Relaxed surfaces of HfZr3N (Pmn21)

Miller indices refer to the conventional cell with roughly a = 6.6 Å, b = 5.7 Å, c = 5.2 Å. A slab's termination, or an adsorbate's site, needn't be the most stable one. Unless it was free, the lattice is the bulk crystal's, which may come from another functional.

A (010) slab (4 Hf, 4 N and 12 Zr atoms), relaxed in RPBE:
20
Lattice="5.2357 0 0 0 6.5718 0 0 0 24.4347" pbc="T T F"
Zr 2.726 0 7.559
Hf 2.559 3.286 7.602
Zr 0.007 1.637 8.532
Zr 0.007 4.934 8.532
N 1.335 3.286 9.346
N 3.936 0 9.379
Zr 2.624 1.637 10.253
Zr 2.624 4.935 10.253
Hf 5.224 0 11.23
Zr 0.029 3.286 11.234
Zr 2.647 0 13.2
Hf 2.606 3.286 13.205
Zr 0.006 1.649 14.181
Zr 0.006 4.923 14.181
N 3.952 0 15.088
N 1.319 3.286 15.055
Zr 2.625 1.649 15.903
Zr 2.625 4.923 15.903
Hf 5.177 0 16.833
Zr 0.108 3.286 16.876

A (010) slab with N added as an adsorbate (4 Hf, 5 N and 12 Zr atoms), relaxed in RPBE with the first 12 atoms held:
21
Lattice="5.2357 0 0 0 6.5718 0 0 0 24.4347" pbc="T T F"
Zr 2.726 0 6.309
Hf 2.559 3.286 6.352
Zr 0.007 1.637 7.282
Zr 0.007 4.934 7.282
N 3.936 0 8.129
N 1.335 3.286 8.096
Zr 2.624 1.637 9.003
Zr 2.624 4.935 9.003
Hf 5.224 0 9.98
Zr 0.029 3.286 9.984
Zr 2.647 0 11.95
Hf 2.606 3.286 11.955
Zr 5.223 1.642 12.941
Zr 5.223 4.929 12.941
N 1.304 3.286 13.756
N 3.909 0 13.858
Zr 2.613 1.694 14.712
Zr 2.613 4.878 14.712
Hf 5.223 0 15.554
Zr 5.189 3.286 15.647
N 3.168 3.286 15.992

A (010) slab with N added as an adsorbate (4 Hf, 5 N and 12 Zr atoms), relaxed in RPBE with the first 12 atoms held:
21
Lattice="5.2357 0 0 0 6.5718 0 0 0 24.4347" pbc="T T F"
Zr 2.726 0 6.309
Hf 2.559 3.286 6.352
Zr 0.007 1.637 7.282
Zr 0.007 4.934 7.282
N 3.936 0 8.129
N 1.335 3.286 8.096
Zr 2.624 1.637 9.003
Zr 2.624 4.935 9.003
Hf 5.224 0 9.98
Zr 0.029 3.286 9.984
Zr 2.647 0 11.95
Hf 2.606 3.286 11.955
Zr 0.012 1.642 12.92
Zr 0.033 4.908 12.868
N 1.314 3.286 13.821
N 3.946 6.545 13.832
Zr 2.626 1.681 14.589
Zr 2.613 4.929 14.785
Hf 5.158 6.517 15.583
Zr 0.037 3.301 15.709
N 4.156 4.901 16.278

A (212) slab (12 Hf, 12 N and 36 Zr atoms), relaxed in r2SCAN with the first 20 atoms held:
60
Lattice="8.3447 0 0 -3.2281 12.0321 0 0 0 25.2614" pbc="T T F"
Hf 5.123 2.305 11.325
Zr 6.391 5.203 11.383
Zr -0.691 8.315 11.366
Zr 0.602 11.219 11.381
N -1.49 10.417 11.679
N 2.682 10.388 11.69
Hf 0.951 0.434 11.997
Zr 2.219 3.564 11.971
Zr 3.481 6.481 12.024
Zr 4.775 9.579 11.969
Hf 1.895 9.008 13.238
Zr -0.691 2.985 13.278
Zr 0.602 5.889 13.294
Zr 3.163 11.906 13.296
N 2.682 5.058 13.603
N 6.855 5.088 13.592
Zr 3.481 1.152 13.936
Zr 4.775 4.25 13.882
Hf 6.068 7.137 13.909
Zr -1.009 10.266 13.884
Zr 3.898 9.731 7.614
Zr 1.375 3.77 7.724
Zr 2.45 7.037 7.696
N 1.653 9.067 7.745
Hf 0.085 0.881 7.791
N 5.822 8.961 8.039
Zr -0.466 8.285 8.08
Zr 5.567 2.153 8.229
Hf 0.97 11.013 8.243
Zr 6.817 5.046 8.281
Zr 2.615 1.596 9.422
Hf 5.07 7.569 9.448
Zr 3.859 4.507 9.455
Zr -1.94 10.557 9.467
N 5.955 3.659 9.75
N 1.773 3.696 9.819
Hf 0.948 5.758 10.016
Zr 3.423 11.773 10.029
Zr -0.292 2.829 10.104
Zr 2.219 8.9 10.074
Zr 0.549 0.625 15.165
Hf 1.938 3.719 15.246
Zr 3.164 6.564 15.186
Zr 4.433 9.703 15.261
N -0.593 11.802 15.537
N 3.594 11.813 15.455
Hf 6.001 1.839 15.836
Zr -1.035 4.889 15.798
Zr 0.281 7.91 15.817
Zr 1.518 10.976 15.819
Zr 3.039 1.312 17.026
Hf -1.429 10.451 16.957
Zr 4.409 4.44 17.065
N -0.471 6.453 17.243
Zr 5.838 7.184 17.182
Zr 0.157 2.565 17.536
N 3.699 6.463 17.534
Hf 2.919 8.422 17.533
Zr 4.016 11.703 17.549
Zr 1.467 5.742 17.646

A (211) slab (10 Hf, 10 N and 30 Zr atoms), relaxed in r2SCAN with the first 20 atoms held:
50
Lattice="7.6812 0 0 -0.6674 10.0624 0 0 0 26.4083" pbc="T T F"
Zr 4.476 0.607 10.974
Hf 2.494 3.072 11.02
Zr 0.302 5.64 10.976
Zr 5.955 8.088 11.032
N 4.691 2.845 11.213
Zr 6.94 2.603 11.42
Hf 2.782 7.67 11.389
Zr 1.439 0.049 11.455
Zr 4.946 5.078 11.452
N 6.468 6.405 12.469
Hf 6.668 0.162 13.504
Zr 4.476 2.731 13.461
Zr 2.448 5.178 13.517
Zr 0.302 7.76 13.459
N 0.517 9.998 13.698
Zr 1.439 2.169 13.937
Hf 6.956 4.76 13.874
Zr 4.946 7.202 13.939
Zr 2.766 9.755 13.905
N 2.961 3.496 14.954
N 6.644 2.28 8.543
Zr 0.458 3.622 8.568
N 0.514 5.824 8.573
Zr 3.829 8.523 8.599
Zr 2.478 0.9 8.662
Hf 6.041 6.023 8.663
Hf 6.971 0.368 9.031
Zr 4.795 3.051 8.981
Zr 2.767 5.678 8.989
Zr 0.793 7.997 9.019
N 2.306 9.316 10
Zr 0.304 9.874 15.946
Zr 6.624 2.278 15.984
Zr 4.468 4.845 15.958
Hf 2.48 7.311 15.996
N 4.681 7.084 16.183
Hf 3.44 1.887 16.418
Zr 1.407 4.291 16.378
Zr 6.948 6.864 16.44
Zr 4.925 9.325 16.405
N 7.117 0.603 17.411
Zr 2.395 9.448 18.349
Zr 0.926 1.97 18.375
Hf 6.698 4.331 18.409
Zr 4.487 6.96 18.376
Hf 6.96 9.049 18.734
Zr 5.571 1.422 18.761
Zr 3.375 3.981 18.788
N 1.158 4.207 18.78
Zr 1.388 6.411 18.75

A (121) slab (10 Hf, 10 N and 30 Zr atoms), relaxed in r2SCAN with the first 17 atoms held:
50
Lattice="8.3447 0 0 1.8886 9.9061 0 0 0 26.1827" pbc="T T F"
Zr 1.274 2.957 11.207
Zr 2.886 0.292 11.473
Zr 7.653 8.818 11.713
Hf 9.296 5.996 12.146
Zr 3.83 4.623 12.367
Zr 5.447 1.961 12.636
Hf 8.352 0.561 12.838
N 1.738 4.142 13.074
N 5.91 4.124 13.1
Zr 3.481 7.704 13.312
Zr 6.391 6.291 13.53
Zr 8.003 3.627 13.796
Zr 2.537 2.246 14.037
Hf 6.068 9.331 14.469
Zr 8.947 7.957 14.69
Zr 2.219 5.296 14.959
Hf 5.123 3.896 15.161
Hf 9.436 9.335 7.727
Zr 3.804 7.86 7.886
Zr 5.453 5.245 8.192
N 1.684 7.435 8.383
N 5.873 7.352 8.411
Hf 8.192 3.744 8.498
Zr 1.58 0.987 8.746
Zr 6.468 9.431 8.911
Zr 7.987 6.836 9.077
Zr 2.521 5.532 9.295
Hf 4.141 2.656 9.852
Zr 7.093 1.348 10.086
Zr 2.201 8.525 10.396
Hf 5.042 7.147 10.58
N 4.974 0.83 10.69
N 0.806 0.773 10.821
Zr 6.679 4.412 11.004
N 2.676 7.477 15.378
N 6.847 7.464 15.455
Zr 6.781 1.132 15.564
Zr 3.183 9.636 15.764
Zr 4.749 6.913 16.091
Zr 7.703 5.596 16.346
Hf 0.97 2.693 16.849
Zr 3.832 1.423 17.076
Zr 7.249 8.728 17.26
Hf 1.91 7.302 17.388
Zr 3.583 4.517 17.708
N 1.776 0.866 17.753
N 5.934 0.896 17.773
Zr 6.348 2.999 17.941
Zr 8.011 0.39 18.265
Zr 4.277 8.838 18.478

A (011) slab (6 Hf, 6 N and 18 Zr atoms), relaxed in r2SCAN with the first 10 atoms held:
30
Lattice="6.5343 0 0 0 7.6812 0 0 0 25.2334" pbc="T T F"
Zr 0 5.233 11.346
Hf 3.267 5.188 11.326
N 3.267 2.99 11.624
Hf 0 0.725 11.896
Zr 3.267 0.741 11.943
Zr 1.632 3.205 13.171
Zr 4.902 3.205 13.171
N 0 4.72 13.558
Zr 1.635 6.242 13.907
Zr 4.899 6.242 13.907
Hf 3.267 1.476 7.584
Zr 0 1.707 7.702
N 3.267 7.126 7.907
Zr 3.267 5.018 7.984
Hf 0 4.754 8.273
Zr 1.598 7.291 9.349
Zr 4.936 7.291 9.349
N 0 1.185 9.79
Zr 1.632 2.731 10.063
Zr 4.902 2.731 10.063
Zr 0 1.057 15.13
Hf 3.267 1.066 15.218
N 3.267 6.52 15.485
Hf 0 4.211 15.706
Zr 3.267 4.25 15.732
Zr 1.634 6.771 16.958
Zr 4.901 6.771 16.958
N 0 0.512 17.462
Zr 1.53 2.122 17.522
Zr 5.004 2.122 17.522

A (121) slab (20 Hf, 20 N and 60 Zr atoms), relaxed in r2SCAN with the first 38 atoms held:
100
Lattice="10.0845 0 0 -3.1255 16.3941 0 0 0 26.6155" pbc="T T F"
N 3.595 3.164 11.21
N 2.832 7.265 11.184
N 2.032 11.361 11.21
N 1.269 15.462 11.184
Zr 6.657 6.22 11.421
Zr 5.094 14.417 11.421
Zr 5.814 3.097 11.639
Zr 4.252 11.294 11.639
Zr 3.499 1.015 11.906
Zr 1.936 9.212 11.906
Zr 1.119 6.126 12.146
Zr -0.444 14.323 12.146
Hf 8.739 3.984 12.579
Hf 7.177 12.181 12.579
Zr 7.929 0.899 12.8
Zr 6.366 9.096 12.8
Zr 4.055 7.009 13.068
Zr 2.492 15.207 13.068
Hf 3.224 3.894 13.271
Hf 1.661 12.091 13.271
N 7.065 2.864 13.507
N 6.266 6.959 13.533
N 5.503 11.061 13.507
N 4.704 15.156 13.533
Zr 0.807 1.819 13.744
Zr -0.756 10.016 13.744
Zr 8.485 6.893 13.962
Zr 6.923 15.09 13.962
Zr 6.17 4.811 14.229
Zr 4.607 13.008 14.229
Zr 5.353 1.724 14.469
Zr 3.79 9.921 14.469
Hf 1.326 7.78 14.902
Hf -0.237 15.977 14.902
Zr 0.516 4.694 15.123
Zr -1.047 12.891 15.123
Zr 8.289 2.608 15.391
Zr 6.726 10.805 15.391
Zr 2.68 14.973 7.763
Hf 1.96 4.461 8.135
Hf 0.374 12.709 8.107
Zr 1.031 1.492 8.287
Zr -0.554 9.726 8.317
Zr 7.277 7.617 8.632
Zr 5.683 15.744 8.617
N 0.22 3.533 8.792
N -1.382 11.744 8.798
Hf 4.749 12.863 8.792
Hf 6.327 4.63 8.917
N -0.657 7.602 8.857
N -2.204 15.812 8.854
Zr 2.366 10.643 9.143
Zr 3.95 2.383 9.153
Zr 0.05 15.581 9.294
Zr 1.497 7.424 9.367
Zr -0.762 5.432 9.508
Zr -2.318 13.635 9.543
Zr 8.581 2.387 9.69
Zr 7.016 10.548 9.738
Hf 6.035 0.214 10.256
Hf 4.471 8.418 10.282
Zr 3.756 5.28 10.497
Zr 2.171 13.507 10.491
Zr 1.391 3.214 10.802
Zr -0.187 11.437 10.803
Hf 0.547 0.154 10.987
Hf -1.022 8.378 11.02
Hf 5.869 7.655 15.607
Hf 4.307 15.858 15.589
N -1.138 10.768 15.808
N 0.437 2.553 15.861
N -0.352 6.678 15.87
N -1.942 14.859 15.869
Zr 3.458 5.579 15.967
Zr 1.904 13.766 16.027
Zr 1.073 10.681 16.204
Zr 2.651 2.414 16.28
Zr 0.233 0.415 16.508
Zr -1.301 8.628 16.524
Zr 8.089 5.487 16.799
Zr 6.457 13.672 16.774
Hf 5.669 3.488 17.19
Hf 3.898 11.568 17.289
Zr 4.768 0.377 17.511
Zr 3.208 8.503 17.537
Zr -0.655 14.652 17.646
Zr 0.953 6.474 17.697
Hf 0.07 3.349 17.799
Hf -1.466 11.495 17.822
N 4.089 2.398 17.952
Zr 7.718 1.128 18.118
Zr 6.189 9.36 18.125
N 3.081 6.301 18.179
N 2.268 10.428 18.201
N 1.453 14.576 18.25
Zr 5.209 6.298 18.383
Zr 3.601 14.568 18.393
Zr 3.072 4.137 18.698
Zr 1.393 12.413 18.722
Zr 0.485 9.461 18.919

A (210) slab (8 Hf, 8 N and 24 Zr atoms), relaxed in r2SCAN:
40
Lattice="5.1901 0 0 0 13.0748 0 0 0 26.3038" pbc="T T F"
Hf 5.183 12.565 8.425
Zr 0.009 8.727 8.486
Zr 5.122 2.544 8.553
Zr 5.163 5.725 8.603
N 4.635 10.71 8.848
Zr 2.564 10.593 9.34
Zr 2.635 0.888 9.422
Zr 2.61 4.11 9.499
Hf 2.579 7.415 9.46
N 1.249 8.999 10.285
N 3.907 2.508 10.354
Zr 5.077 10.591 11.122
Zr 5.165 0.881 11.303
Hf 5.174 4.056 11.303
Zr 5.161 7.424 11.345
Zr 2.566 2.386 12.179
Zr 2.599 5.789 12.204
Zr 2.526 8.997 12.199
Hf 2.529 12.287 12.197
N 1.264 0.757 13.133
N 3.859 7.419 13.171
Zr 0.004 2.388 14.1
Zr 5.161 5.79 14.125
Hf 5.124 8.964 14.107
Zr 5.121 12.255 14.105
Zr 2.566 0.753 14.959
Hf 2.579 4.12 15.001
Zr 2.57 7.295 15.001
Zr 2.482 10.66 15.182
N 1.312 5.668 15.949
N 3.844 12.252 16.019
Hf 5.174 0.762 16.844
Zr 0.015 4.066 16.805
Zr 0.04 7.288 16.882
Zr 5.159 10.659 16.963
N 2.04 10.542 17.455
Zr 2.568 2.451 17.701
Zr 2.527 5.632 17.75
Zr 2.604 12.524 17.818
Hf 2.588 8.686 17.879

A (111) slab (8 Hf, 8 N and 24 Zr atoms), relaxed in r2SCAN with the first 16 atoms held:
40
Lattice="7.6812 0 0 3.5069 7.572 0 0 0 27.931" pbc="T T F"
Hf 2.494 3.451 11.685
N 4.691 3.3 11.942
N 6.468 7.075 11.961
Zr 6.94 3.139 12.218
Zr 4.476 1.107 12.451
Zr 1.439 0.738 13.088
Zr 10.129 6.26 13.353
Hf 6.956 5.982 13.828
Zr 4.476 3.93 14.103
Zr 9.12 3.555 14.737
Hf 6.668 1.517 14.987
N 1.184 1.367 15.244
N 2.961 5.142 15.262
Zr 3.433 1.206 15.519
Zr 4.476 6.746 15.753
Zr 9.12 6.377 16.39
Zr 0.306 0.209 7.771
Zr 8.517 7.356 8.251
N 6.427 1.406 8.635
N 8.163 5.151 8.572
Hf 6.027 5.42 8.555
Zr 2.705 5.149 8.935
Zr 7.935 2.999 9.184
Zr 4.994 2.702 9.776
Zr 2.45 0.594 10.036
Hf 6.95 0.307 10.591
Zr 7.984 5.856 10.847
Zr 4.932 5.494 11.454
Zr 6.628 4.345 16.619
Hf 3.446 4.088 17.16
Zr 0.948 1.99 17.4
Zr 5.505 1.59 18.109
Hf 6.69 7.114 18.332
N 7.089 3.231 18.485
N 8.846 6.972 18.594
Zr 3.378 6.928 18.809
Zr 8.65 4.773 19.002
Zr 5.542 4.44 19.514
Zr 2.997 2.447 19.745
Hf 7.545 2.202 20.232

A (021) slab (20 Hf, 20 N and 60 Zr atoms), relaxed in r2SCAN with the first 30 atoms held:
100
Lattice="11.8242 0 0 0 13.0686 0 0 0 27.4274" pbc="T T F"
Zr 9.11 0 11.482
Hf 9.06 3.267 11.478
Zr 9.11 6.534 11.482
Hf 9.06 9.801 11.478
N 7.077 3.267 12.471
N 7.077 9.801 12.471
Hf 5.023 0 13.461
Zr 5.053 3.267 13.5
Hf 5.023 6.534 13.461
Zr 5.053 9.801 13.5
Zr 10.894 1.635 13.579
Zr 10.894 4.899 13.579
Zr 10.894 8.169 13.579
Zr 10.894 11.433 13.579
N 9.34 0 13.741
N 9.34 6.534 13.741
Zr 7.782 1.632 13.865
Zr 7.782 4.902 13.865
Zr 7.782 8.166 13.865
Zr 7.782 11.437 13.865
Zr 1.842 0 13.967
Hf 1.792 3.267 13.963
Zr 1.842 6.534 13.967
Hf 1.792 9.801 13.963
N 11.634 3.267 14.956
N 11.634 9.801 14.956
Hf 9.579 0 15.946
Hf 9.579 6.534 15.946
Zr 9.609 3.267 15.986
Zr 9.609 9.801 15.986
N 9.53 3.267 8.196
Zr 7.585 3.267 8.4
Zr 7.754 9.801 8.611
Zr 1.741 1.616 8.703
Zr 1.741 4.918 8.703
N 0.262 6.561 8.669
Hf 7.757 6.581 8.735
Zr 1.757 8.174 8.684
Zr 1.757 11.428 8.684
N 0.262 13.042 8.669
Hf 7.757 13.022 8.735
Zr 10.482 1.578 8.97
Zr 10.482 4.956 8.97
Zr 10.471 8.103 9.022
Zr 10.471 11.499 9.022
Zr 4.536 0.021 9.052
Hf 4.419 3.267 9.084
Zr 4.536 6.514 9.052
Hf 4.5 9.801 9.056
N 2.481 3.267 10.004
N 2.532 9.801 9.977
Zr 0.442 3.267 10.983
Hf 0.489 6.558 11.016
Zr 0.492 9.801 10.994
Hf 0.489 13.045 11.016
Zr 6.35 1.626 11.059
Zr 6.35 4.909 11.059
Zr 6.348 8.167 11.073
Zr 6.348 11.436 11.073
N 4.771 0.006 11.272
N 4.771 6.528 11.272
Zr 3.209 1.635 11.406
Zr 3.209 4.9 11.406
Zr 3.223 8.166 11.381
Zr 3.223 11.437 11.381
Zr 3.632 8.182 16.037
Zr 3.632 11.421 16.037
Zr 3.625 1.643 16.066
Zr 3.625 4.891 16.066
N 2.085 6.541 16.216
N 2.085 13.062 16.216
Zr 6.356 0.026 16.406
Zr 0.5 1.638 16.373
Zr 0.5 4.896 16.373
Zr 6.356 6.508 16.406
Zr 0.496 8.168 16.384
Zr 0.496 11.435 16.384
Hf 6.345 3.267 16.463
Hf 6.378 9.801 16.459
N 4.391 9.801 17.421
N 4.348 3.267 17.454
Zr 8.193 1.559 18.427
Zr 2.354 3.267 18.44
Zr 8.193 4.976 18.427
Hf 2.336 6.549 18.353
Zr 8.172 8.103 18.44
Zr 2.44 9.801 18.433
Zr 8.172 11.499 18.44
Hf 2.336 13.053 18.353
Zr 10.914 0.06 18.744
Zr 10.914 6.474 18.744
Zr 5.109 8.153 18.746
Zr 5.109 11.449 18.746
N 6.585 0.028 18.793
Zr 5.097 1.643 18.77
Hf 10.898 3.267 18.763
Zr 5.097 4.891 18.77
N 6.585 6.506 18.793
Hf 11.096 9.801 18.924
N 9.164 9.801 19.146

A (321) slab (14 Hf, 14 N and 42 Zr atoms), relaxed in r2SCAN with the first 27 atoms held:
70
Lattice="10.0845 0 0 -2.1628 11.6247 0 0 0 27.127" pbc="T T F"
Zr 2.646 0.998 11.436
Hf 0.737 9.353 11.742
Zr 7.875 10.67 11.899
Zr 8.231 7.57 12.085
Hf 5.306 8.854 12.229
N 6.472 1.436 12.414
N 0.366 7.267 12.396
Zr 5.513 5.658 12.563
Zr 2.577 6.926 12.716
Zr 2.937 3.827 12.907
Zr -0.025 5.135 13.075
Hf 0.229 1.866 13.38
Zr 7.367 3.183 13.537
Zr 7.723 0.083 13.723
Hf 4.798 1.367 13.868
N 7.779 11.404 14.034
N 3.801 5.573 14.052
Zr 2.842 9.795 14.201
Zr -0.094 11.063 14.354
Zr 0.266 7.965 14.545
Zr 7.388 9.273 14.713
Hf 7.642 6.003 15.018
Zr 4.696 7.32 15.175
Zr 5.052 4.221 15.361
Hf 2.127 5.505 15.506
N 7.271 3.917 15.672
N 1.129 9.711 15.691
Hf 6.111 1.049 8.708
Zr 3.218 2.585 8.685
Hf 0.267 0.444 9.023
N 2.219 0.889 9.017
N 3.548 10.624 9.019
Zr 1.36 10.889 9.007
Zr -1.441 9.018 9.374
Zr 5.711 10.246 9.532
Zr 6.049 7.197 9.717
Zr 3.263 8.53 9.869
Zr 0.62 6.719 10.247
Hf 3.464 5.3 10.252
Hf 7.663 4.589 10.522
Zr 0.786 3.441 10.559
N 3.057 3.157 10.7
N -0.493 5.047 10.747
N 6.974 8.901 10.789
Zr 8.139 1.473 10.926
Zr 5.256 2.777 11.129
Zr 3.426 11.287 11.359
Zr 2.357 2.299 15.822
Zr -0.6 3.593 15.981
Zr 9.855 0.476 16.16
Zr 6.905 1.779 16.419
Hf 4.959 10.147 16.629
Zr 2.032 11.473 16.742
Zr 2.355 8.341 16.968
Hf -0.498 9.674 17.166
N 0.642 2.229 17.292
Zr -0.251 6.458 17.42
N 4.582 8.054 17.355
Zr 6.829 7.772 17.507
Zr 7.137 4.544 17.783
Zr 4.184 5.916 17.911
Hf 4.404 2.584 18.228
Zr 1.552 3.952 18.318
Zr 1.922 0.897 18.556
Hf 9.069 2.08 18.664
Zr 7.099 10.6 18.933
N 4.112 0.549 19.039
Zr 6.291 0.177 19.139
Zr 4.607 8.852 19.354
Zr 1.533 10.074 19.425

A (221) slab (12 Hf, 12 N and 36 Zr atoms), relaxed in r2SCAN with the first 23 atoms held:
60
Lattice="8.6464 0 0 3.7083 11.2277 0 0 0 26.677" pbc="T T F"
Hf 9.297 5.075 11.233
Zr 6.815 10.725 11.264
N 10.49 9.228 11.456
Zr 8.009 2.151 11.636
Hf 5.526 7.717 11.633
Zr 6.127 4.651 12.315
Zr 3.66 10.264 12.317
N 4.334 6.022 12.423
Zr 4.989 1.749 12.545
Zr 2.517 7.364 12.543
Zr 3.107 4.295 13.243
Hf 9.297 9.873 13.211
N 6.782 2.798 13.434
Hf 1.818 1.287 13.611
Zr 8.009 6.949 13.614
Zr 8.598 3.834 14.295
Zr 6.127 9.449 14.293
N 4.334 10.82 14.401
Zr 7.455 0.934 14.521
Zr 4.989 6.548 14.523
Hf 5.589 3.444 15.189
Zr 3.107 9.094 15.221
N 6.782 7.597 15.413
Zr 3.201 3.907 7.876
Hf 9.206 9.278 7.932
Zr 3.764 0.794 8.393
Zr 9.715 6.238 8.433
N 7.976 7.6 8.375
Zr 8.719 3.376 8.683
Zr 6.227 8.901 8.762
N 5.919 10.902 9.074
Hf 0.311 0.248 9.276
Zr 6.867 5.848 9.267
N 1.879 4.462 9.467
Hf 5.496 2.99 9.676
Zr 2.964 8.528 9.664
N 4.324 1.25 10.398
Zr 3.709 5.503 10.361
Zr 9.829 11.06 10.386
Zr 2.504 2.642 10.609
Zr 8.661 8.123 10.655
Zr 4.307 0.477 15.598
Hf 10.486 6.098 15.581
Zr 2.442 3.013 16.223
Zr 8.625 8.657 16.206
N 9.284 4.41 16.399
Zr 1.244 0.086 16.483
Zr 7.444 5.743 16.483
Zr 8.13 2.679 17.221
Hf 5.686 8.253 17.175
N 3.062 1.127 17.369
Zr 4.368 5.338 17.45
Hf 10.45 10.905 17.56
Zr 4.869 2.214 18.136
Zr 11.11 7.84 18.093
Zr 10.047 4.948 18.38
N 9.39 9.186 18.42
Zr 7.615 10.549 18.401
Hf 1.839 1.76 18.926
Zr 8.119 7.488 18.966

A (312) slab (14 Hf, 14 N and 42 Zr atoms), relaxed in r2SCAN with the first 26 atoms held:
70
Lattice="10.0845 0 0 3.6878 11.8992 0 0 0 26.0614" pbc="T T F"
Zr 3.133 2.557 11.009
Zr 11.364 5.213 11.144
Zr 5.825 4.526 11.394
Zr 3.997 7.152 11.499
N 6.216 6.747 11.656
Zr 8.428 6.305 11.806
Hf 6.588 8.918 11.922
Hf 11.157 8.262 12.16
Zr 9.296 10.899 12.301
N 9.651 4.521 12.465
Zr 3.642 10.052 12.609
Zr 8.184 0.809 12.744
Zr 2.646 0.122 12.994
Zr 10.902 2.749 13.099
N 3.037 2.344 13.257
Zr 5.248 1.901 13.407
Hf 3.408 4.514 13.522
Hf 7.977 3.858 13.76
Zr 6.116 6.496 13.901
N 6.472 0.117 14.066
Zr 10.547 5.648 14.209
Zr 8.693 8.304 14.345
Zr 3.154 7.617 14.594
Zr 11.411 10.244 14.699
N 3.545 9.839 14.857
Zr 5.756 9.396 15.007
Zr 1.52 0.226 7.718
Zr 9.606 11.272 8.017
Zr 4.039 1.994 8.057
Zr 8.675 1.384 8.336
N 8.976 3.611 8.325
Zr 6.794 3.907 8.44
Zr 1.042 3.102 8.635
Hf 9.304 5.693 8.82
Hf 3.511 5.087 9.022
N 5.483 5.328 9.091
Zr 11.92 7.803 9.16
N 2.308 1.4 9.311
Zr 6.453 7.097 9.454
Zr 4.461 9.645 9.647
Zr 9.106 8.828 9.89
Zr 7.202 11.477 9.912
N 9.403 11.091 10.08
Zr 11.611 10.688 10.241
Hf 6.137 1.407 10.27
Hf 0.615 0.711 10.566
Zr 8.821 3.343 10.745
N 12.836 8.887 10.826
Hf 0.24 0.108 15.118
Hf 8.509 11.315 15.381
Zr 2.863 2.095 15.454
N 6.989 7.615 15.661
Zr 7.321 1.268 15.758
Zr 5.466 3.944 16.038
Zr 10.017 3.238 16.309
Zr 8.277 5.87 16.302
N 10.486 5.492 16.521
Zr 2.526 4.949 16.609
Hf 10.771 7.638 16.635
Hf 5.353 6.973 16.872
Zr 3.389 9.546 17.038
N 3.774 3.188 17.298
Zr 7.897 8.798 17.28
Zr 6.08 11.475 17.424
Zr 10.569 10.767 17.707
Zr 5.005 1.443 17.772
Zr 9.466 0.637 18.02
N 7.249 0.989 18.15
Hf 7.561 3.036 18.189
Hf 2.143 2.446 18.363

A (311) slab (12 Hf, 12 N and 36 Zr atoms), relaxed in r2SCAN with the first 22 atoms held:
60
Lattice="7.6812 0 0 2.8395 13.2078 0 0 0 26.2009" pbc="T T F"
Hf 2.782 3.916 11.129
Zr 3.809 6.94 11.286
Zr 8.452 6.302 11.653
Hf 9.507 9.352 11.794
N 4.024 9.093 11.941
N 6.468 2.471 11.952
Zr 6.272 8.816 12.099
Zr 7.315 11.883 12.235
Zr 4.278 11.241 12.596
Zr 2.448 1.068 12.75
Hf 6.956 0.591 13.022
Zr 7.983 3.615 13.179
Zr 4.946 2.977 13.546
Hf 6.001 6.027 13.687
N 8.198 5.768 13.834
N 5.801 12.354 13.845
Zr 2.766 5.491 13.992
Zr 3.809 8.558 14.128
Zr 8.452 7.916 14.489
Zr 9.462 10.951 14.643
Hf 6.288 10.473 14.915
Zr 4.476 0.29 15.071
Zr 0.474 0.309 7.756
Zr 7.652 13.146 7.966
N 0.547 2.422 8.075
Hf 6.08 2.64 8.097
Zr 2.797 2.293 8.435
Zr 3.849 5.216 8.559
Zr 8.497 4.592 8.855
Zr 1.844 7.615 9.025
Hf 6.403 6.985 9.253
Zr 7.453 10.253 9.539
N 5.941 8.855 9.729
Zr 4.119 9.801 9.773
Hf 5.335 12.723 9.945
N 7.584 12.429 9.993
N 2.31 5.765 10.057
Zr 9.817 12.229 10.273
Zr 8.026 1.998 10.415
Zr 4.943 1.364 10.741
Zr 5.95 4.338 10.798
Zr 4.251 12.856 15.399
Hf 2.477 2.668 15.58
N 4.688 2.418 15.708
N 2.304 9.032 15.737
Zr 6.954 2.186 15.939
Zr 8.046 5.244 16.008
Zr 4.868 4.567 16.363
Hf 2.76 7.152 16.729
Zr 5.972 7.556 16.656
Zr 3.765 10.208 16.947
Zr 8.426 9.611 17.193
Hf 9.551 12.52 17.369
N 6.437 5.669 17.487
Zr 6.223 12.123 17.685
N 4.007 12.342 17.742
Zr 4.495 1.88 17.844
Zr 1.361 1.314 18.146
Zr 2.489 4.165 18.256
Hf 6.949 4.039 18.531
